Relaxed structures from a DFT study of an O vacancy near the interface of amorphous Al2O3 on amorphous SiO2

They can include metastable forms and reference structures, such as a clean host or a free molecule. Learned potentials proposed many of the starting structures, and made any amorphous part.

A periodic cell (Al52O147Si35, charge +2), relaxed in r2SCAN:
234
Lattice="11 0 0 0 11 0 0 0 24.3453" pbc="T T T"
Al 5.279 0.99 0.148
Al 2.411 8.182 0.109
Al 2.55 2.969 0.248
Si 9.139 5.313 0.2
O 2.904 6.274 0.211
Si 7.146 7.501 0.314
O 1.156 1.93 0.436
Al 6.197 4.974 0.413
O 4.209 8.591 0.379
O 2.372 10.126 0.609
Al 0.966 0.166 0.719
O 4.11 2.229 0.656
Al 10.592 2.838 0.711
O 7.823 4.28 0.79
O 9.443 1.604 0.967
O 6.139 6.58 1.27
Al 9.875 7.615 1.318
O 8.169 8.245 1.366
Al 3.837 9.907 1.589
O 5.113 0.103 1.723
O 9.532 5.908 1.726
O 2.709 3.941 1.839
O 1.913 7.809 1.78
O 5.657 4.176 2.007
Al 2.475 6.079 1.982
Al 4.26 3.127 2.246
Al 8.574 0.996 2.273
O 10.989 3.581 2.271
Al 7.333 3.672 2.367
O 0.663 10.781 2.469
O 10.548 8.437 2.639
O 7.535 10.673 2.703
O 7.159 2.026 2.825
Al 1.305 9.094 2.858
Al 5.551 6.731 3.035
Al 7.47 8.978 2.979
Al 10.415 5.084 3.098
O 5.843 8.425 3.094
Al 5.952 0.745 3.165
O 1.211 5.572 3.159
O 3.817 6.313 3.234
O 3.099 9.808 3.177
Al 1.433 3.705 3.393
O 8.577 4.126 3.531
O 4.507 2.052 3.625
O 9.659 1.329 3.664
Al 0.37 0.827 3.828
O 1.676 1.984 3.906
O 6.617 5.894 4.288
O 9.826 6.243 4.274
O 8.434 8.483 4.336
Al 10.22 7.974 4.411
O 2.852 4.06 4.474
O 0.988 8.601 4.54
Al 9.345 2.82 4.576
Al 3.899 10.257 4.659
O 5.591 10.857 4.674
O 10.865 3.78 4.778
Al 8.342 5.511 4.847
Al 3.067 5.768 4.821
Al 3.193 2.314 4.952
O 0.236 0.025 5.451
O 3.036 0.531 5.571
O 3.556 8.827 5.652
O 8.555 4.039 6.012
O 4.392 5.79 5.976
Al 1.833 8.362 6.023
O 9.717 1.978 6.142
Al 6.166 6.158 6.069
O 2.003 6.618 6.102
Al 6.544 0.169 6.204
O 10.049 8.097 6.222
Al 8.135 8.377 6.153
O 8.136 10.3 6.195
Al 9.641 0.247 6.296
O 8.11 6.503 6.329
O 6.195 7.9 6.426
O 6.8 1.834 6.458
Al 1.62 0.173 6.559
Al 10.324 3.697 6.596
O 3.321 2.994 6.691
Al 4.737 8.708 6.92
Al 7.284 3.329 7.117
O 6.105 4.634 7.082
O 10.961 5.24 7.101
Al 4.312 4.431 7.268
O 5.566 10.218 7.265
O 1.694 9.59 7.385
Al 9.881 6.784 7.49
Al 1.5 5.915 7.686
O 1.444 1.45 7.752
O 9.981 0.098 8.034
O 3.076 5.294 8.345
O 8.689 8.317 8.285
Al 2.867 2.51 8.407
O 10.187 3.126 8.367
O 0.469 7.183 8.451
O 4.02 8.798 8.545
Al 10.888 1.53 8.668
O 4.506 3.21 8.792
O 8.917 5.834 8.801
O 7.519 3.451 8.936
Al 5.749 9.698 9.003
Al 8.953 9.947 8.983
Al 2.454 9.465 9.05
O 7.336 10.539 9.249
Al 9.136 4.156 9.393
Al 7.881 7.187 9.403
O 6.282 8.01 9.62
O 5.075 0.146 9.77
Al 5.907 3.669 9.766
O 1.892 2.771 9.903
O 2.506 10.964 9.99
Al 3.483 5.371 10.243
Al 0.613 7.037 10.218
O 10.985 1.03 10.342
O 5.405 5.28 10.261
O 1.556 5.534 10.29
O 1.861 8.334 10.345
Al 6.711 0.698 10.543
O 9.631 9.885 10.579
O 9.995 4.126 10.941
O 8.371 1.185 10.978
Al 1.712 1.303 10.971
O 6.005 2.427 11.045
O 7.726 6.667 11.087
O 3.929 6.938 11.065
Al 5.815 6.981 11.139
O 10.201 7.29 11.127
Si 9.715 0.347 11.228
Al 4.1 10.849 11.196
Al 1.281 4.032 11.34
O 3.185 4.175 11.663
Si 2.884 8.047 11.662
O 3.662 9.368 11.957
O 5.845 10.965 11.977
O 3.163 1.041 12.127
O 7.674 3.975 12.107
Si 8.98 7.048 12.133
O 0.953 2.376 12.28
Si 9.247 4.263 12.416
Si 6.481 3.007 12.546
O 10.237 0.514 12.749
O 5.975 7.78 12.715
O 0.833 4.941 12.77
O 1.931 7.388 12.76
O 9.248 5.741 13.04
O 8.515 8.247 13.092
O 5.317 3.948 13.164
Si 3.699 4.08 13.243
Si 10.777 1.93 13.374
O 9.7 3.111 13.415
Si 6.133 0.295 13.543
O 6.872 1.761 13.504
Si 1.625 6.02 13.63
Si 3.288 1.165 13.784
Si 7.021 8.412 13.773
O 3.175 2.758 14.036
O 3.106 5.382 14.002
O 6.902 10.025 14.12
O 4.702 0.55 14.244
O 2.161 0.26 14.478
O 0.716 6.485 14.849
O 0.12 1.675 14.913
O 6.964 7.7 15.219
Si 1.079 0.6 15.652
O 0.303 10.312 16.19
Si 10.957 6.511 16.261
O 9.784 5.398 16.425
O 10.293 7.969 16.501
Si 6.825 7.786 16.831
O 1.851 1.305 16.851
O 5.354 7.234 17.229
Si 10.669 9.317 17.307
O 7.068 9.353 17.299
O 1.093 6.243 17.361
O 7.766 6.662 17.519
O 8.069 1.139 17.596
Si 8.795 5.439 17.724
O 1.584 3.688 17.759
O 8.13 3.943 17.909
O 3.12 8.196 17.936
O 9.418 9.986 18.052
Si 7.913 10.541 18.077
Si 1.802 2.163 18.2
Si 1.828 5.183 18.305
O 3.4 5.585 18.275
Si 4.179 7.02 18.283
O 0.665 8.948 18.514
Si 7.943 2.467 18.585
O 3.216 2.002 18.974
O 9.688 5.917 18.998
Si 2.18 8.947 19.005
O 2.664 10.464 19.128
O 0.667 1.559 19.223
O 6.472 2.237 19.265
O 7.232 10.71 19.554
O 9 2.386 19.843
O 1.121 5.233 19.775
O 4.688 7.197 19.833
Si 3.281 0.701 19.941
Si 6.289 0.891 20.174
O 4.785 0.35 20.275
Si 10.634 5.649 20.279
O 2.344 8.171 20.428
Si 0.701 1.163 20.814
O 9.799 4.578 21.138
Si 3.671 7.488 21.057
O 2.28 0.981 21.212
Si 9.547 3.015 21.243
O 10.845 6.828 21.342
O 10.869 10.846 21.257
O 10.979 2.352 21.638
O 6.594 1.248 21.697
O 3.309 6.174 21.916
O 4.372 8.523 22.086
O 9.748 8.826 22.442
O 8.511 2.782 22.465
Si 10.045 10.403 22.6
Si 10.853 7.673 22.685
O 8.636 0.155 22.775
Si 7.685 1.447 22.852
O 1.312 8.143 23.146
O 2.564 4.013 23.264
Si 3.46 5.337 23.278
Si 5.027 9.153 23.381
O 4.91 10.727 23.402
O 5.014 4.971 23.563
O 6.518 8.55 23.652
O 7.871 6.258 23.871
O 10.85 10.535 23.974
O 10.194 4.229 24.071
O 10.254 6.912 24.067
O 6.85 1.626 24.231

A periodic cell (Al52O147Si35, charge +2), relaxed in r2SCAN:
234
Lattice="11 0 0 0 11 0 0 0 24.3453" pbc="T T T"
Al 2.432 2.979 -0.001
Al 5.334 1.115 0.052
O 2.854 6.471 0.153
Si 7.063 7.565 0.193
O 0.947 2.064 0.273
O 4.14 8.877 0.301
O 4.038 2.269 0.385
Si 8.822 5.305 0.379
Al 5.941 4.968 0.543
O 2.3 10.455 0.52
Al 0.758 0.32 0.646
Al 10.421 2.917 0.763
O 7.585 4.474 1.118
O 6.013 6.691 1.146
O 9.434 1.6 1.218
Al 9.794 7.894 1.161
O 8.037 8.465 1.186
Al 3.74 10.178 1.546
O 2.584 3.789 1.619
O 1.868 8.181 1.645
O 5.073 0.331 1.682
O 9.387 6.196 1.652
Al 2.34 6.493 1.857
Al 4.12 3.061 2.037
O 5.366 4.25 2.037
O 10.781 3.652 2.368
O 0.49 10.97 2.4
Al 8.393 1.385 2.53
O 10.476 8.627 2.545
O 1.092 5.655 2.74
Al 7.367 9.189 2.794
Al 1.202 9.346 2.808
O 7.408 10.946 2.826
Al 7.051 4.242 2.948
Al 10.251 5.29 2.895
Al 5.381 6.923 2.867
Al 1.456 3.834 2.975
O 5.751 8.6 2.955
O 6.995 2.4 3.075
O 2.98 10.093 3.141
Al 5.825 0.985 3.202
O 3.635 6.576 3.155
O 4.323 2.142 3.539
Al 0.153 1.025 3.745
O 1.52 2.144 3.698
O 8.658 4.511 3.739
O 6.29 5.746 3.91
O 9.429 1.475 4.016
O 8.335 8.401 4.026
O 2.689 4.22 4.27
O 10.186 6.349 4.301
Al 10.185 8.094 4.253
O 0.96 8.655 4.435
O 5.418 0.04 4.696
Al 3.062 5.843 4.725
Al 3.68 10.585 4.667
Al 3.03 2.559 4.815
O 0.226 0.014 5.322
Al 9.111 5.33 5.273
O 2.837 0.881 5.523
Al 8.802 1.901 5.59
Al 6.168 6.04 5.723
O 3.475 9.118 5.656
Al 7.933 8.274 5.761
O 0.496 2.813 5.925
O 4.373 5.783 5.878
O 1.981 6.625 5.95
Al 1.86 8.402 5.865
O 8.026 10.124 6.046
Al 6.537 0.055 6.101
O 7.982 6.414 6.071
O 6.098 7.854 6.113
O 9.848 8.469 6.064
Al 1.207 1.224 6.181
O 7.079 1.739 6.221
O 8.735 3.588 6.237
Al 9.828 10.303 6.466
O 10.364 5.365 6.647
O 3.205 3.168 6.688
Al 4.746 8.752 6.807
O 9.642 1.131 6.901
O 6.087 4.527 6.87
Al 10.466 3.659 6.97
Al 7.207 3.258 7.187
Al 4.276 4.533 7.265
O 5.65 10.183 7.273
O 1.752 8.485 7.638
Al 1.923 6.606 7.753
Al 9.798 6.566 7.819
O 1.418 1.262 7.91
O 10.247 10.299 8.229
Al 2.792 2.468 8.383
O 3.302 5.641 8.391
Al 10.659 1.125 8.51
O 4.148 8.743 8.504
O 10.206 2.982 8.567
O 0.378 6.55 8.642
O 8.832 7.927 8.557
O 4.435 3.268 8.785
O 8.676 5.476 8.815
O 7.374 3.178 8.959
Al 5.802 9.545 9.009
Al 2.518 9.22 9.087
Al 9.037 9.546 9.267
O 7.428 10.27 9.33
Al 9.008 3.855 9.546
Al 7.758 6.868 9.488
O 6.276 7.833 9.687
O 5.152 0.026 9.778
Al 5.823 3.501 9.868
O 2.05 2.639 9.988
O 2.527 10.723 10.007
O 10.95 0.863 10.287
O 5.533 5.165 10.331
Al 3.631 5.29 10.307
O 1.785 5.31 10.444
Al 0.699 6.682 10.399
O 1.952 8.027 10.353
Al 6.765 0.52 10.576
Al 1.697 1.117 10.89
O 8.402 1.133 10.913
O 9.567 9.737 10.893
O 9.912 4.093 11.005
O 5.972 2.285 11.145
O 7.78 6.572 11.211
O 4.048 6.795 11.22
Al 4.128 10.707 11.186
Si 9.723 0.274 11.288
Al 5.886 6.895 11.299
O 10.303 7.123 11.251
Al 1.563 3.821 11.453
Si 2.941 7.88 11.729
O 3.405 4.024 11.764
O 3.689 9.229 11.963
O 5.903 10.787 11.997
O 3.176 0.894 12.1
O 0.99 2.229 12.242
O 7.668 3.858 12.159
Si 9.056 6.949 12.239
Si 9.233 4.186 12.483
Si 6.51 2.865 12.631
O 10.223 0.498 12.803
O 0.963 4.753 12.837
O 1.985 7.225 12.823
O 6.052 7.691 12.854
O 9.269 5.638 13.157
O 8.604 8.151 13.194
Si 10.829 1.895 13.385
O 5.42 3.801 13.37
Si 3.809 3.944 13.368
O 6.939 1.595 13.531
O 9.728 3.044 13.462
Si 6.171 0.15 13.564
Si 1.706 5.858 13.716
Si 3.307 1.014 13.752
Si 7.122 8.325 13.886
O 3.208 2.6 14.057
O 3.192 5.244 14.111
O 4.721 0.405 14.22
O 6.971 9.934 14.196
O 2.168 0.123 14.448
O 0.259 1.723 14.908
O 0.788 6.345 14.916
O 7.092 7.647 15.341
Si 1.138 0.579 15.629
O 0.219 10.39 16.151
Si 0.025 6.491 16.322
O 9.811 5.433 16.494
O 10.411 7.979 16.495
O 1.995 1.247 16.797
Si 6.874 7.778 16.941
O 5.412 7.158 17.255
Si 10.685 9.361 17.283
O 7.043 9.363 17.394
O 1.125 6.221 17.457
O 8.152 1.139 17.632
O 1.651 3.651 17.731
O 7.837 6.71 17.678
Si 8.86 5.473 17.818
O 3.137 8.122 17.809
O 8.207 3.969 17.949
Si 1.881 2.117 18.14
O 9.412 9.927 18.073
Si 7.934 10.552 18.135
Si 4.203 6.99 18.28
Si 1.865 5.126 18.362
O 3.436 5.549 18.351
O 0.761 9.135 18.444
Si 8.013 2.489 18.598
Si 2.278 8.965 18.875
O 3.26 1.987 18.979
O 2.972 10.4 19.012
O 0.722 1.443 19.09
O 9.772 5.931 19.081
O 6.509 2.288 19.202
O 7.268 10.782 19.616
O 1.145 5.099 19.822
O 4.7 7.295 19.814
Si 3.364 0.664 19.912
O 9.044 2.405 19.882
Si 6.347 1.007 20.196
O 2.317 8.17 20.288
O 4.854 0.477 20.405
Si 10.699 5.618 20.368
Si 0.733 1.188 20.708
Si 3.645 7.6 21.009
O 2.268 0.817 21.125
O 10.68 0.095 21.247
Si 9.698 3.017 21.244
O 9.763 4.605 21.218
O 0.248 2.555 21.411
O 0.027 6.763 21.428
O 6.723 1.544 21.655
O 3.339 6.298 21.888
O 4.244 8.741 21.992
O 9.825 8.87 22.136
Si 9.925 10.422 22.522
O 8.91 2.539 22.582
Si 10.994 7.843 22.598
O 8.432 10.98 22.805
Si 7.755 1.442 22.868
O 1.461 8.458 22.871
O 2.418 4.191 23.168
Si 3.374 5.471 23.257
Si 5.002 9.287 23.27
O 5.097 10.857 23.282
O 6.405 8.492 23.446
O 4.899 4.999 23.573
O 7.924 6.362 23.837
O 10.708 10.525 23.925
O 10.517 7.341 24.073
O 6.915 1.766 24.221
O 9.936 4.328 24.212
Al 2.349 8.565 24.311

A periodic cell (Al52O147Si35, charge +2), relaxed in r2SCAN:
234
Lattice="11 0 0 0 11 0 0 0 24.3453" pbc="T T T"
Al 2.467 2.834 0.028
Al 5.417 1.071 0.077
O 0.874 2.077 0.107
O 3.821 9.009 0.189
Si 6.956 7.571 0.284
O 4.154 2.263 0.409
Si 8.642 5.268 0.426
O 3.159 6.057 0.382
Al 5.738 4.983 0.632
O 2.197 10.805 0.648
Al 10.442 2.966 0.67
Al 0.462 0.474 0.829
O 9.7 1.409 1.087
O 7.405 4.483 1.187
O 5.893 6.7 1.217
Al 9.758 7.822 1.173
O 8.014 8.396 1.267
O 1.783 8.25 1.504
Al 3.64 10.248 1.52
O 5.068 0.255 1.681
O 9.337 6.113 1.665
O 2.438 3.364 1.76
Al 2.432 6.615 1.82
Al 4.064 2.9 2.123
O 5.173 4.226 2.118
Al 8.396 1.263 2.262
O 10.761 3.703 2.287
O 10.481 8.49 2.582
O 0.473 10.909 2.561
Al 10.513 5.401 2.75
O 1.243 5.657 2.714
O 7.456 10.855 2.705
O 6.935 2.267 2.803
Al 7.423 9.129 2.895
Al 1.181 9.267 2.853
Al 6.82 4.121 2.961
Al 5.345 6.929 2.964
Al 1.409 3.748 3.141
O 5.812 8.565 3.095
O 2.997 9.977 3.139
Al 5.877 0.857 3.177
O 3.594 6.682 3.239
O 4.296 1.996 3.625
O 9.454 1.438 3.734
Al 0.151 0.917 3.941
O 6.237 5.707 3.922
O 8.271 4.088 3.969
O 1.387 2.141 4.057
O 10.045 6.274 4.163
O 8.429 8.521 4.19
O 2.712 4.172 4.337
Al 10.19 8.015 4.348
O 0.954 8.607 4.5
Al 3.84 10.371 4.627
O 5.544 10.927 4.678
Al 9.153 2.769 4.834
Al 3.047 5.84 4.761
Al 2.994 2.408 4.931
O 10.54 3.931 5.04
Al 9.063 5.222 5.155
O 0.154 10.935 5.467
O 2.932 0.601 5.56
O 3.561 8.892 5.589
Al 6.2 5.998 5.758
O 4.362 5.802 5.906
Al 8.032 8.229 5.921
O 8.004 6.361 5.963
Al 1.869 8.393 5.959
O 1.976 6.648 6.082
Al 6.564 0.107 6.172
O 6.186 7.793 6.241
O 9.912 7.975 6.202
O 8.117 10.183 6.168
O 9.794 1.855 6.268
Al 9.599 0.123 6.39
O 6.915 1.762 6.443
O 8.623 3.963 6.473
Al 1.554 0.168 6.553
O 3.171 3.106 6.658
Al 10.359 3.586 6.83
Al 4.77 8.635 6.83
O 6.049 4.535 6.908
Al 7.205 3.267 7.221
Al 4.284 4.471 7.216
O 5.629 10.117 7.24
O 0 5.199 7.273
O 1.691 9.576 7.355
Al 1.547 5.939 7.697
Al 9.968 6.88 7.68
O 1.399 1.429 7.77
O 9.984 10.965 8.116
Al 2.818 2.529 8.376
O 3.127 5.351 8.355
O 10.182 3.022 8.543
O 0.554 7.23 8.504
O 8.836 8.217 8.47
O 4.028 8.736 8.469
Al 10.861 1.42 8.728
O 4.49 3.172 8.731
O 8.875 5.775 8.766
O 7.428 3.422 9.011
Al 2.482 9.428 9.017
Al 5.765 9.624 8.979
Al 8.986 9.85 9.122
O 7.361 10.438 9.293
Al 9.075 4.11 9.434
Al 7.868 7.104 9.435
O 6.28 7.934 9.612
O 5.109 0.082 9.753
Al 5.825 3.604 9.819
O 1.904 2.759 9.907
O 2.539 10.931 9.965
O 5.39 5.236 10.293
Al 3.494 5.384 10.259
O 1.588 5.521 10.306
Al 0.665 7.032 10.285
O 0.021 0.942 10.4
O 1.904 8.337 10.372
Al 6.737 0.631 10.555
O 9.631 9.843 10.728
O 8.393 1.16 10.977
Al 1.743 1.281 10.962
O 9.948 4.144 10.971
O 5.98 2.363 11.084
O 7.736 6.622 11.121
O 3.954 6.939 11.09
Al 5.827 6.939 11.173
O 10.225 7.243 11.159
Al 4.122 10.82 11.175
Si 9.729 0.328 11.31
Al 1.314 4.013 11.352
O 3.21 4.155 11.669
Si 2.915 8.05 11.693
O 3.683 9.372 12
O 5.867 10.907 11.98
O 3.202 1.042 12.087
O 7.662 3.931 12.153
Si 8.995 7.025 12.163
O 0.969 2.371 12.27
Si 9.229 4.255 12.449
Si 6.481 2.947 12.578
O 10.23 0.547 12.827
O 0.859 4.932 12.775
O 1.95 7.369 12.769
O 5.986 7.726 12.753
O 9.238 5.727 13.087
O 8.519 8.228 13.111
O 5.323 3.891 13.2
Si 3.71 4.043 13.254
Si 10.815 1.965 13.403
O 6.883 1.697 13.524
O 9.723 3.127 13.453
Si 6.13 0.238 13.553
Si 1.661 5.996 13.644
Si 3.29 1.132 13.748
Si 7.031 8.363 13.811
O 3.163 2.719 14.03
O 3.14 5.355 14.007
O 4.691 0.512 14.231
O 6.882 9.972 14.156
O 2.132 0.208 14.367
O 0.219 1.75 14.935
O 0.783 6.449 14.884
O 7 7.649 15.257
Si 1.112 0.569 15.591
O 0.232 10.328 16.073
Si 0.052 6.454 16.31
O 9.865 5.36 16.467
O 10.42 7.923 16.551
O 1.996 1.149 16.786
Si 6.879 7.718 16.875
O 5.438 7.107 17.286
O 7.104 9.293 17.338
Si 10.734 9.334 17.259
O 1.178 6.122 17.4
O 8.128 1.085 17.598
O 7.86 6.623 17.55
O 1.708 3.541 17.733
Si 8.894 5.411 17.779
O 3.163 8.045 17.835
O 8.272 3.896 17.974
O 9.47 9.926 18.043
Si 1.953 2.01 18.14
Si 7.97 10.486 18.087
Si 1.899 5.034 18.329
O 3.467 5.459 18.334
Si 4.226 6.908 18.307
O 0.827 9.147 18.411
Si 8.076 2.406 18.607
O 3.364 1.868 18.921
Si 2.312 8.886 18.907
O 9.782 5.923 19.047
O 0.838 1.329 19.139
O 3.051 10.289 19.122
O 6.624 2.222 19.332
O 7.335 10.666 19.582
O 9.158 2.23 19.841
O 1.139 5.012 19.769
Si 3.474 0.6 19.93
O 4.683 7.173 19.856
Si 6.467 0.88 20.24
Si 10.693 5.512 20.322
O 2.296 8.041 20.294
O 4.957 0.423 20.428
Si 0.883 1.157 20.765
O 9.717 4.48 21.105
Si 3.635 7.519 21.054
O 2.426 0.842 21.171
Si 9.757 2.898 21.201
O 10.921 0.029 21.416
O 0.327 2.529 21.386
O 0.038 6.562 21.473
O 6.902 1.219 21.74
O 4.27 8.742 21.911
O 3.354 6.262 22.006
O 9.954 8.761 22.099
O 9.015 2.393 22.557
Si 0.042 7.663 22.608
Si 10.156 10.258 22.605
Si 7.936 1.255 22.943
O 1.514 8.281 22.858
O 8.726 10.853 23.035
O 2.522 4.042 23.184
Si 3.49 5.318 23.299
Si 4.849 9.315 23.27
O 5.021 10.887 23.269
O 5.055 4.862 23.45
O 6.249 8.551 23.624
O 7.828 6.394 23.904
O 0.016 10.187 24.035
O 10.508 7.261 24.095
O 9.699 4.277 24.177
O 7.103 1.531 24.322
Al 1.908 9.156 24.26

A periodic cell (Al52O147Si35, charge +1, net moment 1 μB), relaxed in r2SCAN:
234
Lattice="11 0 0 0 11 0 0 0 24.3453" pbc="T T T"
Al 2.42 8.209 0.091
Al 5.28 0.945 0.164
Al 2.549 2.941 0.221
O 2.86 6.264 0.172
Si 8.994 5.132 0.292
Si 7.197 7.429 0.31
O 1.16 1.898 0.426
O 4.231 8.553 0.388
Al 6.016 4.878 0.506
O 2.419 10.127 0.625
Al 0.991 0.132 0.725
O 4.111 2.203 0.659
Al 10.596 2.784 0.717
O 7.674 4.227 0.842
O 9.432 1.564 0.967
O 6.16 6.511 1.244
Al 9.901 7.6 1.315
O 8.17 8.201 1.385
Al 3.859 9.841 1.634
O 5.109 0.065 1.731
O 9.544 5.864 1.676
O 2.668 3.908 1.795
O 1.923 7.819 1.765
Al 2.445 6.078 1.951
O 5.553 4.145 2.096
Al 8.554 0.991 2.286
Al 4.165 3.072 2.299
O 10.98 3.555 2.253
Al 7.234 3.671 2.482
O 0.665 10.752 2.473
O 10.543 8.411 2.666
O 7.523 10.656 2.702
O 7.124 2.004 2.85
Al 1.297 9.06 2.89
Al 5.534 6.711 3.02
O 5.824 8.405 3.034
Al 7.462 8.957 2.967
Al 10.414 5.059 3.095
O 1.205 5.551 3.136
Al 5.928 0.705 3.184
O 3.8 6.298 3.181
O 3.095 9.77 3.211
Al 1.408 3.67 3.393
O 8.577 4.106 3.514
O 4.484 1.973 3.632
O 9.65 1.318 3.667
Al 0.359 0.791 3.845
O 1.663 1.955 3.916
O 6.625 5.862 4.232
O 9.803 6.239 4.235
O 8.408 8.474 4.335
O 2.889 4.014 4.388
Al 10.202 7.962 4.423
Al 9.349 2.812 4.59
O 0.983 8.562 4.569
O 10.867 3.786 4.737
Al 3.872 10.224 4.706
O 5.574 10.81 4.687
Al 8.35 5.492 4.848
Al 3.047 5.733 4.779
Al 3.201 2.285 4.975
O 0.222 10.984 5.459
O 3.01 0.505 5.596
O 3.528 8.788 5.692
O 4.409 5.788 5.879
O 8.539 3.998 5.976
Al 6.167 6.158 6.03
O 9.768 1.971 6.136
O 1.969 6.522 6.054
Al 1.81 8.277 6.065
Al 6.531 0.152 6.214
O 10.013 8.097 6.225
Al 8.114 8.37 6.153
O 8.126 10.297 6.192
Al 9.634 0.241 6.308
O 8.067 6.492 6.296
O 6.804 1.819 6.445
O 6.175 7.897 6.41
Al 1.599 0.141 6.592
O 3.444 2.999 6.649
Al 10.358 3.69 6.61
O 10.816 5.304 7.01
Al 4.72 8.68 6.953
Al 7.258 3.329 7.1
O 6.096 4.65 7.066
Al 4.3 4.528 7.269
O 5.552 10.2 7.268
O 1.666 9.548 7.408
Al 9.882 6.787 7.503
O 1.391 1.456 7.741
Al 1.493 5.72 7.662
O 9.948 0.1 8.048
Al 2.625 2.783 8.306
O 3.251 5.626 8.329
O 8.665 8.324 8.284
O 10.119 3.126 8.37
O 0.492 7.1 8.43
O 4.018 8.82 8.577
Al 10.851 1.545 8.682
O 8.859 5.84 8.792
O 4.332 3.424 8.88
O 7.454 3.439 8.923
Al 5.716 9.714 9.014
Al 8.916 9.953 8.991
Al 2.43 9.425 9.069
O 7.304 10.563 9.241
Al 9.07 4.163 9.383
Al 7.848 7.195 9.396
O 6.268 8.032 9.64
O 5.043 0.163 9.776
Al 5.851 3.693 9.767
O 1.818 2.745 9.94
O 2.454 10.896 10.042
Al 3.557 5.382 10.182
Al 0.651 6.964 10.184
O 5.489 5.316 10.313
O 1.61 5.471 10.254
O 10.943 1.011 10.351
O 1.875 8.275 10.355
Al 6.675 0.715 10.541
O 9.566 9.878 10.599
O 9.923 4.137 10.922
O 8.334 1.196 10.986
Al 1.683 1.266 10.968
O 5.974 2.446 11.047
O 7.763 6.723 11.093
O 3.955 6.919 11.111
O 10.271 7.274 11.135
Si 9.67 0.345 11.238
Al 5.837 6.993 11.169
Al 4.062 10.829 11.189
Al 1.357 3.996 11.329
O 3.228 4.163 11.664
Si 2.893 8.02 11.677
O 3.661 9.349 11.976
O 5.829 10.957 11.973
O 3.154 1.032 12.129
O 7.648 3.997 12.142
Si 9.031 7.067 12.123
O 0.948 2.347 12.295
Si 9.228 4.276 12.406
Si 6.464 3.014 12.551
O 0.85 4.925 12.734
O 6.014 7.788 12.745
O 10.189 0.519 12.761
O 1.944 7.38 12.793
O 9.259 5.752 13.037
O 8.569 8.264 13.099
O 5.318 3.945 13.21
Si 3.702 4.072 13.249
Si 10.755 1.933 13.368
O 9.695 3.128 13.41
Si 6.127 0.29 13.533
O 6.859 1.757 13.497
Si 1.622 5.998 13.621
Si 3.287 1.157 13.777
Si 7.076 8.427 13.775
O 3.174 2.747 14.042
O 3.094 5.36 14.022
O 6.927 10.039 14.117
O 4.697 0.535 14.246
O 2.158 0.262 14.485
O 0.693 6.438 14.841
O 0.099 1.677 14.912
O 7.034 7.722 15.231
Si 1.07 0.614 15.643
O 0.308 10.318 16.182
Si 10.96 6.521 16.26
O 9.795 5.41 16.48
O 10.293 7.982 16.483
Si 6.856 7.816 16.834
O 1.828 1.32 16.852
O 5.376 7.274 17.212
Si 10.68 9.324 17.296
O 7.091 9.387 17.298
O 1.107 6.298 17.362
O 8.1 1.171 17.615
O 7.776 6.695 17.557
O 1.675 3.744 17.688
Si 8.817 5.487 17.785
O 3.179 8.296 17.931
O 8.163 3.986 17.988
O 9.441 10.004 18.053
Si 7.94 10.567 18.079
Si 1.843 2.226 18.167
Si 1.843 5.228 18.293
O 3.405 5.666 18.285
Si 4.206 7.088 18.278
O 0.685 8.945 18.491
Si 7.971 2.49 18.62
O 3.267 2.02 18.915
O 9.712 6.014 19.041
Si 2.192 8.982 19.004
O 0.709 1.715 19.235
O 2.599 10.513 19.201
O 6.495 2.254 19.286
O 7.254 10.723 19.555
O 1.107 5.195 19.748
O 4.725 7.236 19.826
Si 3.298 0.757 19.932
O 9.022 2.373 19.878
O 4.796 0.356 20.24
Si 6.305 0.895 20.175
Si 10.655 5.673 20.316
O 2.366 8.15 20.389
Si 0.752 1.305 20.82
Si 3.686 7.483 21.049
O 9.737 4.617 21.118
O 2.336 1.134 21.209
O 10.931 10.977 21.224
Si 9.541 3.051 21.267
O 10.972 6.766 21.435
O 6.595 1.226 21.705
O 0.005 2.462 21.668
O 3.325 6.138 21.868
O 4.401 8.489 22.091
O 9.901 8.882 22.253
O 8.493 2.779 22.472
Si 10.114 10.447 22.538
O 8.68 0.156 22.741
Si 0.016 7.779 22.673
Si 7.694 1.421 22.854
O 1.521 8.268 22.985
O 2.522 3.989 23.234
Si 3.408 5.321 23.246
Si 5.061 9.099 23.394
O 4.975 10.674 23.404
O 4.956 4.926 23.563
O 6.543 8.453 23.639
O 8.043 6.262 23.877
O 10.901 10.546 23.926
O 10.107 4.167 24.089
O 10.521 7.212 24.123
O 6.855 1.583 24.233
